Relaxed structures from a DFT study of these cases:
- tricarbonyl(cycloheptatriene)molybdenum adsorbed on a full inhibitor layer of (dimethylamino)trimethylsilane (bound by SiMe3(NMe2) → SiC5H14N* + ½ H2; 2.0 per nm²) on bare W(110)
- the reaction Mo(cht)(CO)3 → C10H7MoO3* + H* (by C-H scission; Mo(cht)(CO)3 = tricarbonyl(cycloheptatriene)molybdenum) at a full inhibitor layer of (dimethylamino)trimethylsilane (bound by SiMe3(NMe2) → SiC5H14N* + ½ H2; 2.0 per nm²) on bare W(110)
- tricarbonyl(cycloheptatriene)molybdenum adsorbed on a full inhibitor layer of (dimethylamino)trimethylsilane (bound by SiMe3(NMe2) → SiC5H14N* + ½ H2; 2.0 per nm²), less one molecule per cell, on bare W(110)
- the reaction Mo(cht)(CO)3 → C10H7MoO3* + H* (by C-H scission; Mo(cht)(CO)3 = tricarbonyl(cycloheptatriene)molybdenum) at a full inhibitor layer of (dimethylamino)trimethylsilane (bound by SiMe3(NMe2) → SiC5H14N* + ½ H2; 2.0 per nm²), less one molecule per cell, on bare W(110)

They can include metastable forms and reference structures, such as a clean host or a free molecule. Learned potentials proposed many of the starting structures, and made any amorphous part.

A slab (C20H36MoN2O3Si2W84), relaxed in r2SCAN+rVV10 with the first 42 atoms held:
148
Lattice="12.9382 0 0 -5.9863 11.47 0 0 0 27.5" pbc="T T F"
W 3.862 0.273 6
W 11.586 0.819 6
W 6.373 1.365 6
W 1.159 1.912 6
W 8.883 2.458 6
W 3.669 3.004 6
W -1.545 3.55 6
W 6.179 4.096 6
W 0.965 4.643 6
W 8.69 5.189 6
W 3.476 5.735 6
W -1.738 6.281 6
W 5.986 6.827 6
W 0.772 7.374 6
W 8.497 7.92 6
W 3.283 8.466 6
W -1.931 9.012 6
W 5.793 9.558 6
W 0.579 10.104 6
W -4.635 10.651 6
W 3.09 11.197 6
W 0 0 8.235
W 7.724 0.546 8.235
W 2.51 1.092 8.235
W 10.235 1.639 8.235
W 5.021 2.185 8.235
W -0.193 2.731 8.235
W 7.531 3.277 8.235
W 2.317 3.823 8.235
W 10.042 4.37 8.235
W 4.828 4.916 8.235
W -0.386 5.462 8.235
W 7.338 6.008 8.235
W 2.124 6.554 8.235
W -3.09 7.101 8.235
W 4.635 7.647 8.235
W -0.579 8.193 8.235
W 7.145 8.739 8.235
W 1.931 9.285 8.235
W -3.283 9.832 8.235
W 4.441 10.378 8.235
W -0.772 10.924 8.235
W 11.561 0.823 10.446
W -1.925 9.006 10.446
W 3.883 0.26 10.471
W 6.38 1.381 10.451
W 1.149 1.906 10.463
W 8.881 2.462 10.483
W 3.673 2.988 10.457
W -1.546 3.575 10.459
W 6.18 4.099 10.488
W 0.95 4.633 10.485
W 8.683 5.191 10.48
W 3.466 5.715 10.476
W -1.753 6.274 10.463
W 5.986 6.83 10.46
W 0.77 7.372 10.486
W 8.503 7.927 10.495
W 3.28 8.471 10.473
W 5.808 9.567 10.462
W 0.588 10.108 10.484
W -4.618 10.665 10.49
W 3.073 11.181 10.478
W 10.26 1.624 12.61
W -0.235 2.636 12.636
W 7.576 3.264 12.648
W 4.81 4.952 12.597
W 2.157 6.587 12.604
W -3.094 7.091 12.611
W 4.597 7.665 12.603
W -0.6 8.189 12.597
W 7.085 8.727 12.592
W 4.443 10.355 12.639
W -0.735 10.904 12.569
W 7.773 0.502 12.655
W 2.565 1.141 12.655
W 5.052 2.192 12.737
W 2.306 3.86 12.74
W 10 4.373 12.695
W -0.394 5.441 12.75
W 7.318 6.056 12.737
W -5.978 11.468 12.749
W 1.88 9.222 12.818
W -3.285 9.848 12.79
C 0.654 3.931 14.078
C -4.491 11.245 14.126
C 9.365 0.259 14.327
C 3.44 2.113 14.35
H 4.16 10.874 14.532
C 8.978 3.788 14.629
H 7.934 3.331 14.711
O -0.05 4.932 14.683
O -3.774 10.247 14.715
H 9.917 1.092 14.83
O 4.606 2.341 14.83
Mo 1.476 1.964 15.023
H -2.763 7.346 14.995
N 7.228 6.093 15.11
H 9.57 3.04 15.172
H 5.137 5.775 15.15
N 1.899 9.289 15.186
H 6.195 7.926 15.293
H 7.963 8.09 15.28
H -0.225 9.426 15.338
H 5.779 0.288 15.444
H 6.093 4.3 15.384
H 2.735 7.364 15.424
H 0.439 7.787 15.458
H 3.918 8.675 15.453
C 6.042 5.361 15.623
C 7.133 7.476 15.637
Si 2.206 11.032 15.639
Si 8.762 5.305 15.683
C 0.595 8.832 15.742
H -1.854 6.091 15.828
C -2.826 6.59 15.798
C 2.919 8.383 15.779
C 6.619 0.431 16.122
H 6.803 1.509 16.148
H 3.235 4.003 16.541
H 0.967 4.615 16.511
H -2.818 11.432 16.543
H 11.995 0.858 16.641
H -0.896 3.229 16.57
H -5.094 10.875 16.573
C 0.055 2.734 16.738
H 5.949 5.486 16.71
H -2.959 7.159 16.725
H 7.137 7.477 16.737
C 1.135 0.439 16.788
C 2.494 0.777 16.78
C 0.03 1.319 16.775
C 2.525 3.223 16.797
C 1.189 3.586 16.764
H 0.596 8.903 16.839
H 2.864 8.4 16.874
H 6.33 0.113 17.13
H 4.223 10.605 17.096
C 3.233 11.049 17.218
H 4.157 1.976 17.315
H 9.357 0.623 17.519
C 3.077 1.989 17.454
H 7.783 3.919 17.54
C 8.501 4.738 17.461
H 9.457 4.375 17.851
H 2.732 10.542 18.046
H 8.174 5.545 18.123
H 2.878 1.99 18.533

A slab (C20H36MoN2O3Si2W84), relaxed in r2SCAN+rVV10 with the first 42 atoms held:
148
Lattice="12.9382 0 0 -5.9863 11.47 0 0 0 27.5" pbc="T T F"
W 3.862 0.273 6
W 11.586 0.819 6
W 6.373 1.365 6
W 1.159 1.912 6
W 8.883 2.458 6
W 3.669 3.004 6
W -1.545 3.55 6
W 6.179 4.096 6
W 0.965 4.643 6
W 8.69 5.189 6
W 3.476 5.735 6
W -1.738 6.281 6
W 5.986 6.827 6
W 0.772 7.374 6
W 8.497 7.92 6
W 3.283 8.466 6
W -1.931 9.012 6
W 5.793 9.558 6
W 0.579 10.104 6
W -4.635 10.651 6
W 3.09 11.197 6
W 0 0 8.235
W 7.724 0.546 8.235
W 2.51 1.092 8.235
W 10.235 1.639 8.235
W 5.021 2.185 8.235
W -0.193 2.731 8.235
W 7.531 3.277 8.235
W 2.317 3.823 8.235
W 10.042 4.37 8.235
W 4.828 4.916 8.235
W -0.386 5.462 8.235
W 7.338 6.008 8.235
W 2.124 6.554 8.235
W -3.09 7.101 8.235
W 4.635 7.647 8.235
W -0.579 8.193 8.235
W 7.145 8.739 8.235
W 1.931 9.285 8.235
W -3.283 9.832 8.235
W 4.441 10.378 8.235
W -0.772 10.924 8.235
W 11.56 0.823 10.446
W 6.382 1.378 10.443
W -1.925 9.008 10.447
W 3.884 0.261 10.47
W 1.153 1.911 10.471
W 8.881 2.463 10.48
W 3.672 2.99 10.464
W -1.546 3.575 10.458
W 6.179 4.097 10.489
W 0.947 4.634 10.476
W 8.685 5.192 10.479
W 3.464 5.712 10.482
W -1.753 6.275 10.465
W 5.985 6.83 10.459
W 0.771 7.373 10.485
W 8.503 7.927 10.495
W 3.28 8.469 10.473
W 5.807 9.567 10.462
W 0.588 10.108 10.484
W -4.619 10.664 10.49
W 3.073 11.179 10.478
W 2.558 1.121 12.65
W 10.255 1.623 12.607
W -0.251 2.637 12.636
W 7.579 3.265 12.646
W 4.82 4.966 12.601
W 2.156 6.583 12.606
W -3.094 7.092 12.611
W 4.595 7.663 12.605
W -0.599 8.193 12.597
W 7.084 8.727 12.592
W 4.441 10.356 12.639
W -0.738 10.912 12.57
W 7.769 0.505 12.651
W 5.055 2.187 12.743
W 9.998 4.373 12.695
W -0.383 5.445 12.741
W 7.317 6.053 12.739
W 2.316 3.849 12.774
W 1.879 9.223 12.82
W -3.285 9.855 12.787
W -5.984 11.469 12.751
C 0.604 3.921 14.081
C -4.488 11.257 14.124
C 3.399 2.346 14.239
C 9.355 0.264 14.324
H 4.143 10.874 14.533
C 8.979 3.793 14.631
H 7.935 3.338 14.714
O -0.098 4.921 14.685
O -3.781 10.252 14.714
H 9.909 1.094 14.828
O 4.611 2.403 14.762
Mo 1.475 2.007 14.997
H -2.765 7.359 14.976
N 7.23 6.099 15.11
H 9.573 3.046 15.174
H 5.14 5.78 15.16
N 1.888 9.3 15.187
H 6.192 7.928 15.295
H 7.959 8.099 15.274
H -0.238 9.431 15.331
H 5.756 0.311 15.428
H 6.095 4.304 15.384
H 2.733 7.381 15.436
H 0.432 7.794 15.46
H 3.909 8.698 15.466
C 6.047 5.366 15.627
C 7.133 7.483 15.635
Si 2.186 11.047 15.634
Si 8.766 5.315 15.679
C 0.583 8.842 15.74
H -1.85 6.109 15.813
C -2.824 6.604 15.781
C 2.91 8.402 15.789
C 6.597 0.449 16.107
H 6.785 1.527 16.13
H 3.267 0.069 16.445
H 3.221 4.099 16.528
H 0.943 4.636 16.503
H -0.887 3.203 16.606
H -4.977 10.902 16.57
H 12.071 0.83 16.69
C 2.575 0.858 16.717
H 5.959 5.487 16.714
H -2.957 7.18 16.704
H 7.141 7.486 16.735
C 1.226 0.474 16.771
C 0.096 1.318 16.796
C 0.079 2.733 16.754
C 2.539 3.301 16.8
C 1.196 3.615 16.761
H 0.58 8.917 16.837
H 2.85 8.423 16.883
H 6.305 0.135 17.115
H 4.199 10.638 17.102
H 4.215 2.089 17.249
C 3.206 11.077 17.217
C 3.138 2.068 17.412
H 9.323 0.654 17.512
H 7.803 3.934 17.548
C 8.516 4.756 17.461
H 9.476 4.4 17.849
H 2.704 10.572 18.047
H 8.188 5.565 18.12
H 2.961 2.037 18.495

A slab (C20H36MoN2O3Si2W84), relaxed in r2SCAN+rVV10 with the first 42 atoms held:
148
Lattice="12.9382 0 0 -5.9863 11.47 0 0 0 27.5" pbc="T T F"
W 3.862 0.273 6
W 11.586 0.819 6
W 6.373 1.365 6
W 1.159 1.912 6
W 8.883 2.458 6
W 3.669 3.004 6
W -1.545 3.55 6
W 6.179 4.096 6
W 0.965 4.643 6
W 8.69 5.189 6
W 3.476 5.735 6
W -1.738 6.281 6
W 5.986 6.827 6
W 0.772 7.374 6
W 8.497 7.92 6
W 3.283 8.466 6
W -1.931 9.012 6
W 5.793 9.558 6
W 0.579 10.104 6
W -4.635 10.651 6
W 3.09 11.197 6
W 0 0 8.235
W 7.724 0.546 8.235
W 2.51 1.092 8.235
W 10.235 1.639 8.235
W 5.021 2.185 8.235
W -0.193 2.731 8.235
W 7.531 3.277 8.235
W 2.317 3.823 8.235
W 10.042 4.37 8.235
W 4.828 4.916 8.235
W -0.386 5.462 8.235
W 7.338 6.008 8.235
W 2.124 6.554 8.235
W -3.09 7.101 8.235
W 4.635 7.647 8.235
W -0.579 8.193 8.235
W 7.145 8.739 8.235
W 1.931 9.285 8.235
W -3.283 9.832 8.235
W 4.441 10.378 8.235
W -0.772 10.924 8.235
W 6.397 1.369 10.432
W -1.553 3.552 10.446
W 3.881 0.259 10.472
W 11.585 0.83 10.478
W 1.176 1.909 10.468
W 8.888 2.465 10.485
W 3.68 2.99 10.465
W 6.189 4.102 10.488
W 0.932 4.632 10.48
W 8.683 5.186 10.498
W 3.449 5.718 10.472
W -1.752 6.269 10.478
W 5.983 6.828 10.454
W 0.781 7.389 10.489
W 8.505 7.924 10.496
W 3.271 8.464 10.488
W -1.925 9.005 10.453
W 5.804 9.561 10.456
W 0.59 10.099 10.486
W -4.619 10.661 10.482
W 3.081 11.179 10.474
W 7.773 0.482 12.64
W 2.563 1.126 12.647
W 10.223 1.634 12.596
W 4.823 4.986 12.581
W -0.424 5.475 12.592
W -3.099 7.079 12.634
W 4.59 7.657 12.604
W -0.59 8.196 12.607
W 7.086 8.738 12.587
W 4.443 10.365 12.627
W -0.729 10.9 12.589
W 5.048 2.119 12.697
W 7.514 3.282 12.707
W 2.29 3.854 12.728
W 9.95 4.374 12.719
W 2.138 6.527 12.686
W 6.949 11.456 12.704
W -0.272 2.758 12.758
W 7.28 6.071 12.764
W -3.277 9.859 12.763
W 1.891 9.198 12.857
H 6.281 2.716 13.979
C -4.319 11.227 14.214
C 9.368 0.313 14.314
C 3.635 2.549 14.383
C 3.657 4.037 14.37
C -0.905 3.484 14.516
H 4.686 4.498 14.517
H 4.147 10.933 14.541
C 8.912 3.932 14.646
C 2.499 4.875 14.724
H 2.819 5.948 14.721
H -2.613 7.589 14.701
H 9.913 1.162 14.8
Mo 1.121 1.656 14.825
H 7.814 3.686 14.762
O -3.709 10.182 14.76
H 8.107 8.316 15.087
H 9.413 3.149 15.224
N 7.342 6.322 15.176
N 2.021 9.374 15.244
H 5.687 0.081 15.262
H 6.339 8.18 15.253
H -0.098 9.246 15.419
C -2.708 6.863 15.545
H 4.115 9.082 15.543
C 3.298 1.775 15.571
O -1.29 3.903 15.562
Si 8.917 5.53 15.612
H 5.289 6.111 15.595
H 3.143 7.613 15.558
C 7.302 7.753 15.558
Si 2.158 11.152 15.621
H 3.78 0.811 15.68
H -1.726 6.406 15.675
H 0.773 7.723 15.656
H 6.221 4.611 15.78
C 0.03 0.428 15.934
H 6.493 1.493 15.905
H 0.701 5.089 15.872
C 6.239 5.69 15.933
C 3.165 8.657 15.87
C 0.794 8.797 15.857
C 6.459 0.402 15.962
C 1.687 4.631 15.98
H -2.901 7.529 16.396
C 1.484 3.217 16.481
C 2.451 2.182 16.618
H 7.392 7.877 16.647
O 6.417 11.103 16.563
H 2.181 5.194 16.794
H 0.791 8.955 16.944
H 6.163 0.123 16.979
H 6.351 5.89 17.005
H 3.1 8.708 16.962
H 4.09 11.059 17.241
H 0.727 3.198 17.263
C 3.049 11.381 17.255
C 8.9 5.065 17.434
H 9.026 0.981 17.486
H 2.356 1.495 17.454
H 8.186 4.271 17.661
H 9.896 4.693 17.688
H 8.689 5.915 18.089
H 2.532 10.874 18.075
